Relaxed point defects in MgN3ScZr (P3m1)

Each is one defect in a periodic cell, named by the atoms that it adds and removes. Nearby atoms may have rearranged, and its site needn't be the most stable one. Unless it was free, the lattice is the bulk crystal's, which may come from another functional.

N in place of one Zr atom (Mg9N28Sc9Zr8, charge -2, atomic moments summing to 0.7 μB), loosely relaxed in r2SCAN:
54
Lattice="4.8132 -2.7789 -7.7386 0 5.5578 -7.7386 4.8132 2.7789 7.7386" pbc="T T T"
N 4.812 2.644 -11.729
Zr 3.225 1.925 -10.372
Zr 1.702 4.618 -10.329
N 5.729 4.314 -9.707
N 4.816 0.933 -9.212
N 3.043 3.603 -9.109
N 6.419 3.625 -8.978
Mg 4.697 2.729 -7.74
N 4.802 -0.92 -6.502
N 3.197 1.853 -6.5
N 6.401 1.875 -6.549
N 1.604 4.642 -6.524
N 4.811 4.644 -6.535
N 7.998 4.65 -6.548
Sc 3.185 3.707 -5.425
Sc 6.402 3.719 -5.402
Sc 4.808 0.909 -5.332
N 6.549 0.124 -4.061
N 3.078 0.076 -3.97
N 1.59 2.793 -3.934
N 4.801 2.769 -3.931
N 8.03 2.778 -3.935
N 3.165 5.581 -3.924
N 6.422 5.576 -3.929
Zr 1.556 4.53 -2.799
Zr 6.356 1.798 -2.652
Zr 3.27 1.748 -2.605
Zr 9.589 1.853 -2.633
Zr 4.802 4.634 -2.589
N 1.59 0.934 -1.453
N 8.008 0.909 -1.47
N 6.383 3.718 -1.464
N 3.165 3.751 -1.474
N 4.756 6.488 -1.478
N 4.822 1.101 -1.355
Mg 3.252 -0.023 -0.078
Mg 1.61 2.806 -0.058
Mg 6.397 0.17 0.023
Mg 4.813 2.811 -0.034
Mg 7.996 2.803 -0.005
Mg 3.261 5.535 -0.028
Mg 6.394 5.554 -0.035
N 3.214 1.853 1.205
N 4.815 4.651 1.195
N 6.418 1.882 1.253
Sc 4.789 0.953 2.337
Sc 3.177 3.734 2.32
Sc 4.772 6.501 2.325
Sc 1.572 0.952 2.352
Sc 8.028 0.971 2.424
Sc 6.401 3.721 2.366
N 4.767 2.786 3.812
Zr 3.211 1.916 4.968
Mg 4.792 2.768 7.688

N in place of one Zr atom (Mg9N28Sc9Zr8, charge -4, atomic moments summing to 0.7 μB), loosely relaxed in r2SCAN:
54
Lattice="4.8132 -2.7789 -7.7386 0 5.5578 -7.7386 4.8132 2.7789 7.7386" pbc="T T T"
N 4.716 2.623 -11.798
Zr 3.239 1.948 -10.383
Zr 6.374 1.965 -10.392
N 5.967 4.051 -9.951
N 4.792 0.953 -9.196
N 3.042 3.634 -9.115
N 6.492 3.585 -8.8
Mg 6.411 0.032 -7.784
Mg 4.726 2.788 -7.741
N 4.794 -0.912 -6.515
N 3.196 1.862 -6.508
N 6.39 1.866 -6.52
N 4.788 4.642 -6.5
N 8.004 4.649 -6.515
N 1.605 4.655 -6.517
Sc 3.163 3.72 -5.375
Sc 6.409 3.707 -5.396
Sc 4.809 0.91 -5.321
N 6.539 0.162 -4.097
N 3.06 0.086 -3.978
N 1.569 2.806 -3.929
N 4.794 2.768 -3.93
N 8.032 2.779 -3.938
N 3.204 5.569 -3.936
N 6.413 5.586 -3.931
Zr 9.607 1.903 -2.668
Zr 1.698 -0.92 -2.611
Zr 3.24 1.794 -2.605
Zr 6.344 1.754 -2.63
Zr 4.808 4.63 -2.595
N 8.005 0.909 -1.461
N 3.207 3.736 -1.47
N 6.385 3.715 -1.476
N 4.761 6.503 -1.473
N 1.575 0.948 -1.448
N 4.79 1.107 -1.377
Mg 3.239 -0.013 -0.078
Mg 4.803 2.798 -0.05
Mg 6.362 0.024 -0.029
Mg 9.594 -0.006 -0.049
Mg 7.981 2.796 -0.026
Mg 3.254 5.528 -0.014
Mg 6.397 5.566 -0.043
N 3.196 1.849 1.212
N 6.404 1.859 1.223
N 4.819 4.638 1.174
Sc 4.794 0.953 2.339
Sc 3.184 3.733 2.333
Sc 8.034 0.936 2.416
Sc 1.545 0.97 2.373
Sc 6.408 3.718 2.358
Sc 4.787 6.51 2.354
N 4.769 2.803 3.792
Zr 3.182 1.904 5.003

Mg in place of one N atom (Mg10N26Sc9Zr9, charge +1), loosely relaxed in r2SCAN:
54
Lattice="4.8132 -2.7789 -7.7386 0 5.5578 -7.7386 4.8132 2.7789 7.7386" pbc="T T T"
N 4.795 2.767 -11.637
Zr 6.397 1.855 -10.354
N 3.213 3.707 -9.175
N 6.439 3.71 -9.172
N 4.843 0.88 -9.105
Mg 4.829 -0.892 -7.842
Mg 1.606 2.787 -7.742
Mg 4.801 2.761 -7.747
Mg 3.192 5.554 -7.745
N 6.42 1.846 -6.485
N 3.174 1.852 -6.501
N 1.587 4.617 -6.496
N 4.811 4.622 -6.499
N 8.025 4.626 -6.483
Sc 3.23 3.709 -5.361
Sc 6.426 3.707 -5.394
Sc 4.841 1.013 -5.307
N 3.196 -0.003 -3.917
N 6.395 -0.002 -3.919
N 4.786 2.744 -3.936
N 1.594 2.774 -3.909
N 8.004 2.773 -3.909
N 3.175 5.555 -3.944
N 6.439 5.581 -3.935
Zr 4.801 4.629 -2.661
Zr 4.802 -0.93 -2.632
Zr 8.003 -0.926 -2.621
Zr 3.211 1.838 -2.608
Zr 6.401 1.831 -2.623
Zr 8.013 4.636 -2.604
N 6.391 3.741 -1.468
N 4.824 0.94 -1.438
N 1.568 0.967 -1.361
N 3.26 3.739 -1.45
N 4.83 6.439 -1.443
N 8.101 0.978 -1.331
Mg 6.427 0.007 -0.016
Mg 4.809 2.774 -0.008
Mg 2.078 3.049 -0.007
Mg 7.551 3.018 -0.014
Mg 3.221 5.56 -0.025
Mg 4.801 7.837 -0.02
N 3.215 1.854 1.248
N 4.801 4.624 1.246
N 6.391 1.853 1.254
Sc 1.703 0.896 2.438
Sc 4.823 0.923 2.364
Sc 7.949 0.875 2.416
Sc 3.234 3.716 2.431
Sc 6.426 3.722 2.414
Sc 4.834 6.481 2.418
N 4.794 2.764 3.833
Zr 4.795 4.622 4.966
Zr 6.417 1.846 5.137

Mg in place of one N atom (Mg10N26Sc9Zr9, charge +3), loosely relaxed in r2SCAN:
54
Lattice="4.8132 -2.7789 -7.7386 0 5.5578 -7.7386 4.8132 2.7789 7.7386" pbc="T T T"
N 4.82 2.775 -11.614
Zr 3.219 1.866 -10.322
Zr 6.407 1.863 -10.323
N 3.195 3.7 -9.157
N 6.426 3.702 -9.161
N 4.805 0.869 -9.1
Mg 4.8 -0.92 -7.837
Mg 1.611 2.784 -7.719
Mg 4.813 2.769 -7.732
N 6.423 1.846 -6.46
N 3.203 1.853 -6.468
N 1.607 4.62 -6.461
N 4.82 4.629 -6.47
N 8.032 4.632 -6.462
Sc 3.214 3.712 -5.369
Sc 6.419 3.705 -5.38
Sc 4.816 1.028 -5.307
N 3.211 0.001 -3.876
N 6.421 -0.001 -3.87
N 4.806 2.743 -3.899
N 1.605 2.779 -3.872
N 8.023 2.781 -3.881
N 3.183 5.571 -3.899
N 6.445 5.582 -3.896
Zr 1.621 -0.929 -2.586
Zr 4.805 -0.93 -2.598
Zr 8.012 -0.92 -2.583
Zr 3.221 1.842 -2.587
Zr 6.415 1.844 -2.582
Zr 4.814 4.63 -2.629
N 6.376 3.73 -1.457
N 4.81 6.434 -1.451
N 4.813 0.936 -1.422
N 1.549 0.959 -1.351
N 8.066 0.96 -1.362
N 3.25 3.733 -1.449
Mg 3.205 0.002 0.008
Mg 6.424 0.004 0.007
Mg 4.813 2.773 0.013
Mg 2.064 3.03 0.006
Mg 7.558 3.05 0.01
Mg 3.216 5.554 0.002
Mg 4.829 7.812 0.006
N 3.22 1.858 1.28
N 6.418 1.858 1.272
N 4.816 4.629 1.27
Sc 1.684 0.884 2.434
Sc 4.809 0.921 2.366
Sc 7.932 0.872 2.43
Sc 3.216 3.71 2.432
Sc 6.405 3.713 2.428
Sc 4.814 6.472 2.428
N 4.815 2.779 3.865
Zr 4.816 4.629 4.967

Mg in place of one N atom (Mg10N26Sc9Zr9, charge +2, atomic moments summing to 0.7 μB), loosely relaxed in r2SCAN:
54
Lattice="4.8132 -2.7789 -7.7386 0 5.5578 -7.7386 4.8132 2.7789 7.7386" pbc="T T T"
N 4.807 2.772 -11.634
Zr 6.401 1.859 -10.349
N 3.203 3.702 -9.176
N 6.431 3.705 -9.178
N 4.826 0.876 -9.113
Mg 4.819 -0.902 -7.848
Mg 1.606 2.784 -7.739
Mg 4.805 2.767 -7.748
N 6.422 1.847 -6.482
N 3.188 1.85 -6.495
N 1.596 4.618 -6.489
N 4.815 4.626 -6.497
N 8.027 4.628 -6.48
Sc 3.222 3.71 -5.374
Sc 6.42 3.706 -5.396
Sc 4.829 1.021 -5.314
N 3.201 0.001 -3.906
N 6.405 -0.003 -3.904
N 4.794 2.745 -3.928
N 1.599 2.777 -3.9
N 8.013 2.776 -3.904
N 3.181 5.562 -3.932
N 6.442 5.582 -3.926
Zr 4.808 4.629 -2.657
Zr 4.801 -0.929 -2.626
Zr 8.005 -0.925 -2.616
Zr 3.215 1.84 -2.608
Zr 6.407 1.836 -2.617
Zr 8.022 4.64 -2.603
N 3.254 3.736 -1.459
N 6.384 3.735 -1.471
N 4.819 6.437 -1.456
N 4.817 0.939 -1.441
N 1.558 0.963 -1.369
N 8.087 0.969 -1.355
Mg 3.197 -0.002 -0.009
Mg 6.423 0.004 -0.016
Mg 4.812 2.774 -0.007
Mg 2.074 3.043 -0.008
Mg 7.554 3.027 -0.013
Mg 3.219 5.559 -0.021
Mg 4.81 7.828 -0.017
N 4.807 4.626 1.249
N 3.218 1.857 1.255
N 6.403 1.854 1.255
Sc 1.695 0.889 2.429
Sc 4.815 0.922 2.356
Sc 7.94 0.874 2.414
Sc 3.224 3.713 2.424
Sc 6.415 3.717 2.409
Sc 4.824 6.478 2.413
N 4.804 2.773 3.842
Zr 4.804 4.628 4.956
Zr 6.427 1.847 5.137

Mg in place of one N atom (Mg10N26Sc9Zr9, charge +4, atomic moments summing to 0.4 μB), loosely relaxed in r2SCAN:
54
Lattice="4.8132 -2.7789 -7.7386 0 5.5578 -7.7386 4.8132 2.7789 7.7386" pbc="T T T"
N 4.818 2.788 -11.619
Zr 3.219 1.861 -10.316
Zr 6.408 1.856 -10.315
N 3.191 3.698 -9.156
N 6.429 3.698 -9.156
N 4.804 0.863 -9.091
Mg 4.801 -0.92 -7.948
Mg 1.609 2.783 -7.722
Mg 4.813 2.768 -7.723
Mg 6.425 5.562 -7.723
N 3.216 1.839 -6.466
N 6.415 1.833 -6.461
N 1.602 4.633 -6.459
N 4.821 4.629 -6.468
N 8.039 4.646 -6.462
Sc 3.215 3.713 -5.369
Sc 6.417 3.706 -5.378
Sc 4.818 1.069 -5.259
Sc 1.722 6.419 -5.25
Sc 7.898 6.409 -5.263
N 3.214 -0.001 -3.88
N 6.41 -0.007 -3.88
N 4.806 2.747 -3.897
N 1.606 2.779 -3.877
N 8.021 2.78 -3.886
N 3.184 5.57 -3.902
N 6.441 5.579 -3.891
Zr 1.619 -0.926 -2.586
Zr 4.809 -0.926 -2.581
Zr 8.015 -0.917 -2.575
Zr 3.217 1.843 -2.585
Zr 6.418 1.844 -2.575
Zr 4.814 4.63 -2.632
N 3.248 3.734 -1.455
N 6.374 3.73 -1.465
N 4.807 6.434 -1.458
N 4.811 0.943 -1.418
N 8.07 0.963 -1.355
N 1.541 0.962 -1.338
Mg 3.2 0.005 0.014
Mg 4.812 2.776 0.012
Mg 2.079 3.036 0
Mg 7.546 3.057 0.002
Mg 3.219 5.552 0
Mg 4.832 7.797 -0.001
N 3.206 1.855 1.282
N 6.435 1.854 1.274
N 4.819 4.629 1.268
Sc 4.809 0.919 2.367
Sc 3.209 3.705 2.425
Sc 6.415 3.708 2.42
Sc 4.814 6.483 2.424
N 4.815 2.779 3.861
Zr 4.815 4.632 4.91

Mg in place of one Sc atom (Mg10N27Sc8Zr9, charge -1), relaxed in r2SCAN:
54
Lattice="4.8132 -2.7789 -7.7386 0 5.5578 -7.7386 4.8132 2.7789 7.7386" pbc="T T T"
N 4.808 2.769 -11.624
N 4.817 0.926 -9.192
N 3.209 3.708 -9.191
N 6.418 3.706 -9.189
Mg 3.218 -0.004 -7.753
Mg 1.607 2.786 -7.753
Mg 4.817 2.779 -7.754
N 4.795 -0.914 -6.516
N 3.219 1.852 -6.503
N 6.425 1.852 -6.505
N 1.609 4.605 -6.515
N 4.822 4.63 -6.504
N 8.028 4.629 -6.505
Sc 4.813 0.903 -5.399
Sc 3.185 3.725 -5.398
Sc 6.413 3.708 -5.384
N 3.216 -0.002 -3.903
N 6.426 0.014 -3.884
N 1.61 2.779 -3.905
N 4.82 2.779 -3.895
N 8.025 2.779 -3.897
N 3.226 5.551 -3.885
N 6.423 5.555 -3.896
Zr 4.822 -0.929 -2.634
Zr 3.215 1.856 -2.621
Zr 6.419 1.851 -2.626
Zr 1.606 4.639 -2.634
Zr 4.812 4.633 -2.624
Zr 8.026 4.634 -2.626
N 4.811 0.926 -1.452
N 8.026 0.925 -1.455
N 3.209 3.703 -1.453
N 4.816 6.486 -1.453
N 1.604 0.927 -1.449
N 6.422 3.705 -1.44
Mg 0.034 0.018 0.009
Mg 3.184 0.018 0.008
Mg 6.422 0.001 -0.015
Mg 1.607 2.747 0.009
Mg 4.811 2.776 -0.015
Mg 3.216 5.556 -0.015
N 6.426 1.85 1.235
N 3.238 1.866 1.224
N 4.822 4.63 1.233
Sc 4.784 0.937 2.343
Sc 8.042 0.938 2.34
Sc 3.195 3.684 2.343
Sc 6.41 3.71 2.343
Sc 4.826 6.507 2.343
Mg 1.606 0.927 2.365
N 4.818 2.778 3.834
Zr 6.421 1.848 5.119
Zr 3.207 1.851 5.106
Zr 4.811 4.636 5.118

Mg in place of one Zr atom (Mg10N27Sc9Zr8, charge -2), loosely relaxed in r2SCAN:
54
Lattice="4.8132 -2.7789 -7.7386 0 5.5578 -7.7386 4.8132 2.7789 7.7386" pbc="T T T"
N 4.813 2.738 -11.672
Zr 3.244 1.897 -10.354
Zr 6.395 1.902 -10.353
N 4.814 0.926 -9.18
N 3.173 3.685 -9.171
N 6.456 3.686 -9.168
Mg 1.617 2.785 -7.769
Mg 4.817 2.813 -7.784
Mg 8.014 2.789 -7.767
N 4.822 -0.928 -6.501
N 3.219 1.856 -6.504
N 6.42 1.856 -6.507
N 1.616 4.636 -6.509
N 4.822 4.633 -6.502
N 8.028 4.637 -6.506
Sc 4.811 0.919 -5.365
Sc 3.198 3.707 -5.384
Sc 6.421 3.707 -5.383
N 3.175 0.026 -3.931
N 6.459 0.029 -3.929
N 1.608 2.777 -3.913
N 4.82 2.779 -3.917
N 8.031 2.777 -3.916
N 3.211 5.561 -3.909
N 6.427 5.56 -3.91
Zr 1.661 -0.928 -2.617
Mg 4.816 -0.924 -2.633
Zr 7.976 -0.929 -2.613
Zr 3.249 1.815 -2.615
Zr 6.39 1.809 -2.616
Zr 4.822 4.624 -2.595
N 1.603 0.934 -1.45
N 3.206 3.71 -1.455
N 4.814 6.486 -1.456
N 8.025 0.933 -1.446
N 4.818 0.968 -1.429
N 6.416 3.712 -1.45
Mg 3.236 -0.012 -0.048
Mg 6.395 -0.014 -0.046
Mg 1.613 2.782 -0.027
Mg 4.817 2.77 -0.033
Mg 8.023 2.783 -0.027
N 3.217 1.847 1.23
N 6.423 1.851 1.232
N 4.817 4.633 1.218
Sc 1.594 0.936 2.376
Sc 4.811 0.939 2.359
Sc 8.024 0.937 2.375
Sc 3.199 3.706 2.363
Sc 6.42 3.705 2.363
Sc 4.81 6.494 2.366
N 4.814 2.789 3.827
Zr 4.816 4.639 5.09
Mg 4.819 2.776 7.707

Sc in place of one N atom (Mg9N26Sc10Zr9, charge +2), loosely relaxed in r2SCAN:
54
Lattice="4.8132 -2.7789 -7.7386 0 5.5578 -7.7386 4.8132 2.7789 7.7386" pbc="T T T"
N 4.789 2.766 -11.721
N 4.837 0.961 -9.211
N 3.206 3.707 -9.213
Mg 4.289 2.528 -7.884
Sc 6.415 3.634 -7.653
N 4.88 4.585 -6.674
N 7.947 4.558 -6.689
N 6.418 1.895 -6.614
N 4.796 -0.925 -6.545
N 3.153 1.811 -6.49
N 1.607 4.615 -6.535
Sc 4.819 0.92 -5.417
Sc 3.197 3.705 -5.402
Sc 6.428 3.708 -5.129
N 6.409 0.008 -3.96
N 1.618 2.8 -3.97
N 4.833 2.788 -3.963
N 8.011 2.778 -3.96
N 6.416 5.547 -3.963
N 3.21 5.557 -3.954
N 3.205 -0.002 -3.932
Zr 4.749 -0.884 -2.741
Zr 3.184 1.874 -2.652
Zr 6.396 1.851 -2.672
Zr 1.591 4.599 -2.704
Zr 4.797 4.633 -2.664
Zr 8.011 4.644 -2.71
Zr 9.606 1.871 -2.601
N 1.611 0.942 -1.487
N 4.837 0.94 -1.468
N 8.021 0.923 -1.476
N 3.265 3.699 -1.458
N 6.442 3.708 -1.47
N 4.86 6.475 -1.479
Mg 3.211 0.009 -0.073
Mg 6.407 0.508 -0.11
Mg 1.634 2.775 -0.062
Mg 3.724 5.306 -0.123
Mg 4.819 2.771 -0.03
Mg 7.993 2.786 -0.012
Mg 6.424 5.558 -0.035
N 3.216 1.85 1.205
N 6.426 1.908 1.246
N 4.876 4.59 1.271
Sc 1.613 0.928 2.327
Sc 4.817 0.95 2.343
Sc 8.04 0.947 2.333
Sc 3.237 3.686 2.355
Sc 6.421 3.71 2.392
Sc 4.855 6.487 2.362
N 4.782 2.742 3.771
Zr 3.239 1.887 5.044
Zr 6.395 1.857 5.084
Mg 4.835 2.77 7.672

Sc in place of one N atom (Mg9N26Sc10Zr9, charge +4), loosely relaxed in r2SCAN:
54
Lattice="4.8132 -2.7789 -7.7386 0 5.5578 -7.7386 4.8132 2.7789 7.7386" pbc="T T T"
N 4.827 2.787 -11.674
N 4.818 0.938 -9.237
N 3.206 3.693 -9.235
Mg 4.332 2.51 -7.866
Sc 6.433 3.704 -7.655
N 4.887 4.593 -6.651
N 6.43 1.93 -6.645
N 7.966 4.587 -6.637
N 4.802 -0.918 -6.539
N 3.159 1.81 -6.478
N 1.612 4.612 -6.538
Sc 4.807 0.917 -5.43
Sc 3.187 3.703 -5.412
Sc 6.407 3.709 -5.134
N 4.837 2.79 -3.956
N 8.005 2.789 -3.954
N 6.422 5.534 -3.955
N 3.231 -0.004 -3.91
N 6.421 -0.006 -3.943
N 1.625 2.809 -3.934
N 3.216 5.553 -3.948
Zr 4.766 -0.902 -2.759
Zr 6.407 1.854 -2.673
Zr 1.598 4.565 -2.739
Zr 4.803 4.632 -2.666
Zr 8.01 4.629 -2.675
Zr 3.205 1.848 -2.635
Zr 9.614 1.86 -2.6
N 1.594 0.929 -1.492
N 4.822 0.946 -1.485
N 8.013 0.914 -1.495
N 3.223 3.71 -1.474
N 6.418 3.706 -1.474
N 4.807 6.476 -1.479
Mg 3.215 0.003 -0.067
Mg 6.398 0.558 -0.126
Mg 1.623 2.772 -0.07
Mg 3.693 5.269 -0.115
Mg 4.818 2.779 -0.03
Mg 8.005 2.788 -0.013
Mg 6.421 5.545 -0.022
N 3.229 1.858 1.202
N 6.434 1.92 1.265
N 4.88 4.599 1.279
Sc 1.607 0.925 2.303
Sc 4.804 0.949 2.335
Sc 8.024 0.931 2.308
Sc 3.218 3.692 2.327
Sc 4.822 6.481 2.322
Sc 6.416 3.703 2.385
N 4.794 2.751 3.795
Zr 3.263 1.888 5.009
Zr 6.418 1.851 5.119
Mg 4.829 2.773 7.672

Sc in place of one N atom (Mg9N26Sc10Zr9, charge +6), loosely relaxed in r2SCAN:
54
Lattice="4.8132 -2.7789 -7.7386 0 5.5578 -7.7386 4.8132 2.7789 7.7386" pbc="T T T"
N 4.816 2.793 -11.622
Zr 3.208 1.859 -10.317
Zr 6.417 1.857 -10.307
Zr 1.609 4.627 -10.32
Zr 4.812 4.632 -10.306
Zr 8.018 4.631 -10.305
N 3.184 3.695 -9.156
N 6.441 3.691 -9.154
N 4.801 0.815 -9.088
Sc 4.779 -0.911 -7.989
Mg 1.613 2.788 -7.735
Mg 4.814 2.783 -7.702
Mg 3.213 5.555 -7.703
Mg 6.412 5.554 -7.703
N 3.24 1.815 -6.471
N 6.397 1.811 -6.468
N 4.824 4.628 -6.452
N 1.6 4.658 -6.463
N 8.051 4.676 -6.469
Sc 3.215 3.709 -5.368
Sc 6.42 3.703 -5.38
Sc 4.819 1.102 -5.199
Sc 1.755 6.399 -5.196
Sc 7.872 6.393 -5.204
N 3.218 -0.004 -3.874
N 6.405 -0.009 -3.889
N 4.805 2.744 -3.892
N 1.62 2.785 -3.885
N 8.011 2.787 -3.897
N 3.181 5.572 -3.9
N 6.446 5.581 -3.888
Zr 3.215 1.852 -2.578
Zr 6.413 1.851 -2.574
Zr 4.814 4.633 -2.64
N 3.259 3.741 -1.475
N 6.357 3.738 -1.491
N 4.805 6.421 -1.478
N 4.81 0.953 -1.416
N 8.109 0.988 -1.356
N 1.491 0.988 -1.317
Mg 4.81 2.771 0.001
Mg 2.143 3.067 -0.003
Mg 7.467 3.104 -0.002
Mg 3.217 5.553 -0.007
Mg 4.837 7.724 -0.005
N 3.186 1.845 1.277
N 6.47 1.846 1.268
N 4.825 4.628 1.265
Sc 4.812 0.921 2.368
Sc 3.197 3.697 2.41
Sc 6.43 3.699 2.415
Sc 4.815 6.499 2.41
N 4.817 2.764 3.853
Zr 4.811 4.633 4.819

Sc in place of one N atom (Mg9N26Sc10Zr9, charge +3, atomic moments summing to 0.6 μB), loosely relaxed in r2SCAN:
54
Lattice="4.8132 -2.7789 -7.7386 0 5.5578 -7.7386 4.8132 2.7789 7.7386" pbc="T T T"
N 4.803 2.777 -11.709
N 4.828 0.954 -9.223
N 3.204 3.702 -9.22
Mg 4.305 2.531 -7.879
Sc 6.423 3.652 -7.663
N 4.887 4.584 -6.665
N 7.954 4.562 -6.666
N 6.428 1.907 -6.616
N 4.798 -0.922 -6.543
N 3.156 1.81 -6.487
N 1.609 4.614 -6.538
Sc 4.817 0.92 -5.426
Sc 3.189 3.701 -5.405
Sc 6.419 3.708 -5.119
N 6.409 0.001 -3.95
N 4.83 2.788 -3.959
N 8.01 2.787 -3.953
N 6.421 5.543 -3.959
N 3.214 5.554 -3.955
N 3.22 -0.005 -3.921
N 1.621 2.81 -3.948
Zr 4.761 -0.899 -2.746
Zr 6.399 1.854 -2.671
Zr 1.59 4.599 -2.716
Zr 4.799 4.635 -2.671
Zr 8.015 4.647 -2.694
Zr 3.196 1.86 -2.639
Zr 9.609 1.869 -2.595
N 1.601 0.936 -1.489
N 4.828 0.941 -1.479
N 8.016 0.919 -1.487
N 3.24 3.709 -1.47
N 6.431 3.709 -1.474
N 4.838 6.478 -1.484
Mg 3.214 0.007 -0.07
Mg 6.398 0.511 -0.116
Mg 1.63 2.778 -0.066
Mg 3.717 5.297 -0.126
Mg 4.818 2.773 -0.035
Mg 7.997 2.784 -0.014
Mg 6.422 5.554 -0.031
N 3.224 1.856 1.204
N 6.428 1.909 1.249
N 4.875 4.595 1.271
Sc 1.614 0.927 2.317
Sc 8.033 0.939 2.316
Sc 4.812 0.953 2.342
Sc 3.233 3.688 2.349
Sc 4.847 6.48 2.346
Sc 6.419 3.706 2.385
N 4.786 2.745 3.791
Zr 3.24 1.883 5.032
Zr 6.415 1.854 5.102
Mg 4.831 2.772 7.669

Sc in place of one N atom (Mg9N26Sc10Zr9, charge +5, atomic moments summing to 0.5 μB), loosely relaxed in r2SCAN:
54
Lattice="4.8132 -2.7789 -7.7386 0 5.5578 -7.7386 4.8132 2.7789 7.7386" pbc="T T T"
N 4.818 2.779 -11.601
Zr 6.418 1.863 -10.317
Zr 4.812 4.633 -10.31
Zr 8.013 4.628 -10.316
N 3.187 3.697 -9.156
N 6.439 3.692 -9.155
N 4.799 0.823 -9.085
Sc 4.777 -0.911 -7.978
Mg 1.617 2.79 -7.733
Mg 4.813 2.781 -7.705
Mg 3.213 5.554 -7.706
Mg 6.415 5.556 -7.705
N 3.226 1.832 -6.471
N 6.406 1.823 -6.464
N 1.607 4.639 -6.459
N 4.825 4.628 -6.455
N 8.045 4.66 -6.467
Sc 3.216 3.71 -5.363
Sc 6.421 3.703 -5.376
Sc 4.817 1.054 -5.244
Sc 1.714 6.422 -5.24
Sc 7.913 6.418 -5.249
N 3.207 0.003 -3.857
N 6.419 -0.003 -3.866
N 4.806 2.738 -3.889
N 1.615 2.782 -3.883
N 8.015 2.785 -3.896
N 3.178 5.574 -3.893
N 6.451 5.584 -3.886
Zr 6.407 1.85 -2.585
Zr 3.22 1.852 -2.587
Zr 4.812 4.633 -2.637
Zr 8.018 4.643 -2.589
Zr 6.424 7.402 -2.59
N 3.259 3.739 -1.464
N 6.359 3.737 -1.48
N 4.807 6.423 -1.467
N 4.809 0.951 -1.416
N 8.102 0.985 -1.354
N 1.499 0.984 -1.312
Mg 4.811 2.767 0.005
Mg 2.134 3.059 0.005
Mg 7.476 3.1 0.006
Mg 3.216 5.554 -0.004
Mg 4.841 7.735 0.004
N 3.203 1.848 1.283
N 6.45 1.849 1.268
N 4.824 4.628 1.266
Sc 4.813 0.92 2.372
Sc 3.201 3.7 2.409
Sc 6.425 3.702 2.413
Sc 4.815 6.494 2.409
N 4.817 2.769 3.854
Zr 4.811 4.633 4.832

Sc in place of one Mg atom (Mg8N27Sc10Zr9, charge +1), loosely relaxed in r2SCAN:
54
Lattice="4.8132 -2.7789 -7.7386 0 5.5578 -7.7386 4.8132 2.7789 7.7386" pbc="T T T"
N 4.816 2.774 -11.635
Zr 4.808 4.619 -10.35
N 4.809 0.918 -9.188
N 3.201 3.704 -9.188
N 6.419 3.705 -9.19
Mg 4.813 2.774 -7.758
N 4.814 -0.965 -6.519
N 6.42 1.849 -6.508
N 3.217 1.85 -6.504
N 1.579 4.642 -6.517
N 4.817 4.621 -6.506
N 8.051 4.643 -6.519
Sc 4.809 0.942 -5.383
Sc 3.215 3.698 -5.386
Sc 6.394 3.694 -5.381
N 3.215 -0.006 -3.913
N 6.417 -0.006 -3.909
N 1.607 2.779 -3.912
N 4.812 2.774 -3.91
N 8.021 2.778 -3.909
N 3.207 5.553 -3.909
N 6.422 5.552 -3.907
Zr 3.212 1.85 -2.624
Zr 6.413 1.849 -2.619
Zr 1.592 4.631 -2.61
Zr 4.812 4.619 -2.623
Zr 8.029 4.631 -2.611
N 4.811 0.927 -1.456
N 8.031 0.918 -1.451
N 3.209 3.699 -1.456
N 6.411 3.699 -1.455
N 4.815 6.494 -1.453
N 1.589 0.915 -1.449
Mg 3.221 0.004 -0.023
Mg 6.403 0.001 -0.021
Mg 1.618 2.784 -0.023
Mg 4.814 2.773 -0.021
Mg 8.011 2.786 -0.021
Mg 3.207 5.536 -0.023
Mg 6.419 5.538 -0.022
Sc 4.813 8.331 -0.008
N 3.211 1.847 1.237
N 6.423 1.847 1.235
N 4.817 4.626 1.235
Sc 4.806 0.925 2.345
Sc 3.203 3.703 2.347
Sc 6.409 3.702 2.345
Sc 1.618 0.936 2.388
Sc 7.992 0.936 2.386
Sc 4.804 6.457 2.386
N 4.814 2.776 3.829
Zr 3.203 1.844 5.093
Zr 6.428 1.846 5.089
Zr 4.815 4.638 5.091

Zr in place of one N atom (Mg9N26Sc9Zr10, charge +1), loosely relaxed in r2SCAN:
54
Lattice="4.8132 -2.7789 -7.7386 0 5.5578 -7.7386 4.8132 2.7789 7.7386" pbc="T T T"
N 4.742 2.768 -11.671
Zr 6.317 1.81 -10.394
Zr 4.721 4.574 -10.354
Zr 7.937 4.601 -10.368
N 6.327 3.684 -9.171
N 4.698 0.883 -9.084
N 3.146 3.657 -9.14
Zr 6.177 -0.106 -7.837
Mg 4.709 2.784 -7.763
Mg 7.816 3.296 -7.843
Mg 3.156 5.486 -7.749
Mg 6.349 5.524 -7.723
N 6.46 1.778 -6.597
N 3.194 1.809 -6.475
N 1.556 4.632 -6.482
N 4.77 4.596 -6.482
N 7.956 4.681 -6.446
Sc 3.158 3.684 -5.365
Sc 4.742 1.002 -5.28
Sc 6.369 3.687 -5.32
Sc 1.612 6.375 -5.253
Sc 7.901 6.411 -5.262
Sc 7.944 0.854 -5.057
N 3.134 -0.045 -3.914
N 6.348 -0.037 -3.927
N 1.517 2.739 -3.89
N 4.731 2.715 -3.915
N 7.916 2.741 -3.9
N 3.139 5.529 -3.931
N 6.304 5.528 -3.904
Zr 3.126 1.794 -2.658
Zr 6.351 1.809 -2.629
Zr 9.508 1.795 -2.617
Zr 4.733 4.6 -2.601
Zr 7.945 4.588 -2.606
Zr 6.335 7.361 -2.602
N 3.061 3.572 -1.49
N 4.76 0.845 -1.441
N 1.533 0.87 -1.359
N 7.948 0.866 -1.402
N 6.326 3.618 -1.375
N 4.724 6.417 -1.373
Mg 5.125 2.32 -0.097
Mg 7.883 2.799 -0.039
Mg 6.361 5.519 0.01
Mg 4.782 8.229 -0.024
Mg 3.497 3.871 0.346
N 3.189 1.945 1.165
N 6.437 1.778 1.273
N 4.87 4.67 1.342
Sc 4.762 0.881 2.437
Sc 6.381 3.667 2.397
Sc 4.771 6.463 2.42
N 4.737 2.718 3.842
